Relaxed structures: P4/nmm ZrSiSe(001) on Cmc21 WP2(010)

6 cells of ZrSiSe(001) on 5 of WP2(010), with [120] along [201]; the film is strained by +2.7% and −1.8% in the plane and −0.5% along its normal. The learned potential PET-MAD placed the film on the substrate, for up to three pairs of terminations. DFT then relaxed up to 6 Å on each side of the interface, with the rest of the substrate held and the rest of the film rigid, and the same atoms of each slab alone.

The interface (60 P, 24 Se, 24 Si, 30 W and 24 Zr atoms), relaxed in r2SCAN+rVV10:
162
Lattice="-6.3431 4.9722 0 -3.1716 -9.9445 0 0 0 48" pbc="T T F"
P -7.925 -6.155 7.258
P -4.754 -6.155 7.258
P -7.925 -1.183 7.258
P -4.754 -1.183 7.258
P -1.582 -1.183 7.258
P -7.925 -4.407 8.626
P -4.753 -4.407 8.626
P -1.582 -4.407 8.626
P -4.753 0.565 8.626
P -1.582 0.565 8.626
W -6.339 -7.444 8.666
W -3.168 -7.444 8.666
W -6.339 -2.472 8.666
W -3.168 -2.472 8.666
W -6.339 2.5 8.666
P -4.753 -6.862 10.401
P -7.925 -1.89 10.401
P -4.753 -1.89 10.401
P -1.582 -1.89 10.401
P -4.753 3.082 10.401
W -9.511 -4.973 10.564
W -6.34 -4.973 10.564
W -3.168 -4.973 10.564
W -6.34 -0.001 10.564
W -3.168 -0.001 10.564
P -4.755 -8.486 11.8
P -7.926 -3.513 11.8
P -4.755 -3.514 11.8
P -1.583 -3.514 11.8
P -4.755 1.459 11.8
P -6.343 -5.964 12.892
P -3.172 -5.964 12.892
P -6.343 -0.991 12.892
P -3.172 -0.991 12.892
P -6.343 3.981 12.892
W -4.757 -7.462 14.09
W -7.929 -2.49 14.09
W -4.757 -2.49 14.09
W -1.586 -2.49 14.09
W -4.757 2.482 14.09
P -3.172 -9.362 14.354
P -6.343 -4.39 14.354
P -3.172 -4.39 14.354
P -6.343 0.583 14.354
P -3.172 0.583 14.354
P -6.343 -6.876 15.905
P -3.172 -6.876 15.905
P -6.343 -1.904 15.905
P -3.172 -1.903 15.905
P -6.343 3.069 15.905
W -7.929 -4.976 16.169
W -4.757 -4.976 16.169
W -7.929 -0.004 16.169
W -4.757 -0.004 16.169
W -1.586 -0.004 16.169
P -3.172 -8.45 17.367
P -6.343 -3.478 17.367
P -3.172 -3.478 17.367
P -6.343 1.495 17.367
P -3.172 1.495 17.367
P -7.931 -5.996 18.449
P -4.762 -1.036 18.445
P -1.588 -1.03 18.446
P -4.761 -6 18.453
P -7.933 -1.031 18.452
W -3.177 -7.473 19.697
W -6.348 -2.509 19.699
W -3.177 -2.513 19.691
W -6.346 2.468 19.685
W -3.176 2.472 19.694
P -7.937 -4.406 19.878
P -4.752 -4.416 19.886
P -1.587 -4.413 19.878
P -4.757 0.556 19.866
P -1.583 0.558 19.876
P -1.587 -1.946 21.543
P -4.76 3.066 21.524
W -3.176 -9.94 21.638
P -4.76 -6.893 21.558
W -6.353 -4.951 21.64
P -7.93 -1.931 21.557
P -4.755 -1.949 21.56
W -6.332 -0.003 21.622
W -3.18 -0.016 21.616
W -3.166 -4.952 21.659
P -4.783 -8.633 22.927
P -4.758 1.342 22.892
P -7.959 -3.605 22.987
P -4.765 -3.645 22.98
P -1.546 -3.608 22.979
Se -6.336 4.304 25.716
Se -4.768 -7.238 25.794
Se -3.192 -2.271 25.767
Se -7.931 -0.679 25.755
Se -6.331 -3.983 25.856
Se -4.756 0.997 25.872
Zr -7.139 -6.439 26.93
Zr -3.953 -4.793 26.924
Zr -8.728 -3.144 26.896
Zr -5.561 -1.488 26.927
Zr -2.373 0.168 26.912
Zr -7.149 1.84 26.893
Si -3.174 -6.457 29.034
Si -7.934 -4.795 29.039
Si -4.757 -3.14 29.043
Si -1.588 -1.483 29.033
Si -6.35 0.18 29.037
Si -3.172 1.831 29.04
Si -3.964 -8.939 29.051
Si -5.55 -5.625 29.062
Si -2.376 -3.965 29.054
Si -7.145 -2.315 29.057
Si -3.964 -0.652 29.059
Si -5.559 2.66 29.054
Zr -4.76 -7.283 31.203
Zr -6.346 -3.968 31.203
Zr -3.174 -2.311 31.203
Zr -7.931 -0.653 31.203
Zr -4.76 1.004 31.203
Zr -6.346 4.319 31.203
Se -7.139 -6.455 32.23
Se -3.967 -4.798 32.23
Se -8.724 -3.14 32.23
Se -5.553 -1.483 32.23
Se -2.381 0.175 32.23
Se -7.139 1.832 32.23
Se -4.761 -7.283 34.37
Se -6.346 -3.968 34.37
Se -3.175 -2.311 34.37
Se -7.932 -0.653 34.37
Se -4.761 1.004 34.37
Se -6.346 4.319 34.37
Zr -7.139 -6.455 35.397
Zr -3.967 -4.797 35.397
Zr -8.725 -3.14 35.397
Zr -5.553 -1.483 35.397
Zr -2.382 0.175 35.397
Zr -7.139 1.832 35.397
Si -3.179 -6.458 37.541
Si -7.936 -4.801 37.541
Si -4.764 -3.143 37.541
Si -1.593 -1.486 37.541
Si -6.35 0.172 37.541
Si -3.179 1.829 37.541
Si -3.969 -8.939 37.551
Si -5.555 -5.624 37.551
Si -2.383 -3.967 37.551
Si -7.14 -2.31 37.551
Si -3.969 -0.652 37.551
Si -5.555 2.663 37.551
Zr -4.764 -7.284 39.687
Zr -6.35 -3.969 39.687
Zr -3.178 -2.312 39.687
Zr -7.935 -0.654 39.687
Zr -4.764 1.003 39.687
Zr -6.35 4.318 39.687
Se -7.144 -6.455 40.81
Se -3.972 -4.797 40.81
Se -8.729 -3.14 40.81
Se -5.558 -1.483 40.81
Se -2.386 0.175 40.81
Se -7.143 1.832 40.81

The strained slab of P4/nmm ZrSiSe(001) alone (24 Se, 24 Si and 24 Zr atoms), relaxed in r2SCAN+rVV10:
72
Lattice="-6.3431 4.9722 0 -3.1716 -9.9445 0 0 0 28.8" pbc="T T F"
Se -4.763 -7.299 6.879
Se -6.349 -3.984 6.879
Se -3.177 -2.327 6.879
Se -7.935 -0.669 6.879
Se -4.763 0.988 6.879
Se -6.349 4.303 6.879
Zr -7.142 -6.47 8.014
Zr -3.97 -4.813 8.014
Zr -8.727 -3.156 8.014
Zr -5.556 -1.498 8.014
Zr -2.384 0.159 8.014
Zr -7.142 1.817 8.014
Si -3.176 -6.471 10.141
Si -7.934 -4.813 10.141
Si -4.762 -3.155 10.141
Si -1.591 -1.498 10.141
Si -6.348 0.159 10.141
Si -3.176 1.816 10.141
Si -3.969 -8.958 10.158
Si -5.555 -5.643 10.158
Si -2.384 -3.986 10.158
Si -7.141 -2.328 10.158
Si -3.969 -0.671 10.158
Si -5.555 2.644 10.158
Zr -4.761 -7.301 12.306
Zr -6.347 -3.986 12.306
Zr -3.176 -2.329 12.306
Zr -7.933 -0.671 12.306
Zr -4.761 0.986 12.306
Zr -6.347 4.301 12.306
Se -7.14 -6.473 13.332
Se -3.969 -4.816 13.332
Se -8.726 -3.159 13.332
Se -5.554 -1.501 13.332
Se -2.383 0.156 13.332
Se -7.14 1.814 13.332
Se -4.762 -7.301 15.473
Se -6.348 -3.986 15.473
Se -3.176 -2.329 15.473
Se -7.934 -0.671 15.473
Se -4.762 0.986 15.473
Se -6.348 4.301 15.473
Zr -7.141 -6.473 16.5
Zr -3.969 -4.816 16.5
Zr -8.726 -3.158 16.5
Zr -5.555 -1.501 16.5
Zr -2.383 0.157 16.5
Zr -7.141 1.814 16.5
Si -3.18 -6.476 18.643
Si -7.938 -4.819 18.643
Si -4.766 -3.161 18.643
Si -1.595 -1.504 18.643
Si -6.352 0.153 18.643
Si -3.18 1.811 18.643
Si -3.97 -8.957 18.654
Si -5.556 -5.643 18.654
Si -2.385 -3.985 18.654
Si -7.142 -2.328 18.654
Si -3.97 -0.67 18.654
Si -5.556 2.644 18.654
Zr -4.766 -7.302 20.79
Zr -6.351 -3.987 20.79
Zr -3.18 -2.33 20.79
Zr -7.937 -0.672 20.79
Zr -4.766 0.985 20.79
Zr -6.351 4.3 20.79
Se -7.145 -6.473 21.913
Se -3.974 -4.816 21.913
Se -8.731 -3.158 21.913
Se -5.559 -1.501 21.913
Se -2.388 0.157 21.913
Se -7.145 1.814 21.913
